Relaxed surfaces of NbON (P21/c)

Miller indices refer to the conventional cell with roughly a = 5.0 Å, b = 5.0 Å, c = 5.2 Å, beta = 100.1°. A slab's termination, or an adsorbate's site, needn't be the most stable one. Unless it was free, the lattice is the bulk crystal's, which may come from another functional.

A (11-1) slab (16 N, 16 Nb and 16 O atoms), relaxed in r2SCAN+rVV10:
48
Lattice="6.5522 0 0 3.1085 6.3522 0 0 0 26.3854" pbc="T T F"
O 6.459 4.843 7.471
N 4.748 2.63 7.833
N 2.803 5.689 7.767
O 1.766 0.551 8.178
Nb 4.634 4.626 8.243
Nb 6.285 1.2 8.512
O 7.594 2.782 8.614
Nb 3.041 1.923 8.796
Nb 7.839 4.824 8.819
N 4.43 0.515 9.259
N 3.161 3.862 9.485
O 5.755 4.689 9.837
O 6.586 0.935 10.421
N 2.702 1.63 10.806
N 7.973 4.98 10.996
Nb 4.572 0.739 11.304
O 4.838 2.729 11.493
Nb 2.802 3.597 11.527
Nb 6.141 4.279 11.76
O 4.124 5.137 11.858
Nb 1.324 0.732 12.054
N 7.514 2.856 12.29
N 6.296 6.214 12.529
O 5.889 0.585 12.851
O 3.101 3.267 13.535
N 5.803 3.99 13.856
N 1.476 0.996 14.095
Nb 7.667 3.12 14.331
O 7.975 5.067 14.528
Nb 5.958 5.926 14.626
Nb 6.188 0.255 14.858
O 4.152 1.123 14.893
Nb 4.418 3.113 15.082
N 4.126 5.224 15.389
N 6.288 2.222 15.579
O 2.404 2.917 15.964
O 6.344 5.515 16.548
N 8.938 6.342 16.9
N 4.561 3.337 17.126
Nb 5.949 1.929 17.59
Nb 4.26 5.38 17.567
O 1.396 1.07 17.771
Nb 2.706 2.652 17.873
Nb 7.465 5.578 18.142
O 7.225 3.302 18.208
N 4.242 1.222 18.553
N 2.743 4.515 18.618
O 5.64 5.361 18.914

A (111) slab (16 N, 16 Nb and 16 O atoms), relaxed in r2SCAN+rVV10:
48
Lattice="7.072 0 0 -2.9704 6.5868 0 0 0 25.2755" pbc="T T F"
O 0.866 3.147 7.431
N 5.038 3.837 7.648
O 3.093 1.443 7.82
N 6.362 0.554 7.924
Nb 0.976 1.514 8.415
Nb 4.776 1.951 8.378
Nb 3.843 5.121 8.633
Nb -0.139 4.381 8.681
O 1.747 5.082 9.015
N -1.459 6.001 8.968
N -0.434 2.636 9.514
O 3.834 3.323 9.712
O 4.527 0.948 10.153
N 1.69 1.604 10.361
O 3.669 5.804 10.599
N -0.115 4.843 10.765
Nb 1.649 5.816 11.138
Nb -1.508 6.292 11.095
Nb 3.465 2.321 11.428
Nb 0.285 2.771 11.414
N 2.063 3.772 11.748
O 5.347 2.784 11.917
N 3.177 0.398 12.195
O 0.374 1.077 12.419
O -1.942 5.303 12.857
N 2.327 5.982 13.08
O 0.156 3.597 13.359
N 3.441 2.609 13.527
Nb 2.039 4.06 13.848
Nb 5.218 3.609 13.862
Nb 3.854 0.565 14.138
Nb 7.011 0.088 14.181
N 5.619 1.537 14.51
O 1.835 0.577 14.676
N 3.813 4.777 14.914
O 0.976 5.432 15.122
O 1.669 3.057 15.564
N -1.134 3.744 15.761
N -0.11 0.379 16.307
O 3.757 1.298 16.261
Nb 1.661 1.259 16.642
Nb 5.643 2 16.594
Nb 0.728 4.429 16.898
Nb 4.528 4.866 16.86
N -0.859 5.827 17.351
O 2.411 4.938 17.455
N 0.465 2.543 17.627
O 4.638 3.233 17.844

A (011) slab (12 N, 12 Nb and 12 O atoms), relaxed in r2SCAN+rVV10:
36
Lattice="4.9686 0 0 0.8693 7.1731 0 0 0 24.3106" pbc="T T F"
N 2.437 2.548 7.544
O 5.757 7.17 7.473
N 3.171 6.05 7.616
Nb 3.248 0.664 8.004
Nb 3.638 4.094 7.975
O 5.516 4.576 8.393
O 4.543 2.317 8.727
Nb 1.696 6.191 9.069
Nb 1.31 2.78 9.391
N 1.759 0.826 9.451
N 2.741 4.369 9.589
O 4.9 6.993 9.763
O 5.023 3.534 10.996
N 2.308 2.493 11.249
N 2.218 6.168 11.166
Nb 2.804 0.508 11.267
Nb 3.293 4.399 11.617
O 4.578 1.05 12.092
O 4.49 5.9 12.218
Nb 0.806 2.551 12.693
Nb 1.295 6.442 13.044
N 1.882 0.781 13.144
N 1.792 4.457 13.062
O 4.045 3.415 13.314
O 5.037 7.13 14.547
N 1.359 2.581 14.722
Nb 2.79 4.169 14.92
N 2.34 6.124 14.86
Nb 2.403 0.759 15.241
O 4.525 4.632 15.583
O 3.552 2.374 15.918
Nb 0.462 2.855 16.336
Nb 0.852 6.286 16.306
N 0.928 0.899 16.695
N 1.662 4.402 16.767
O 4.18 6.953 16.838
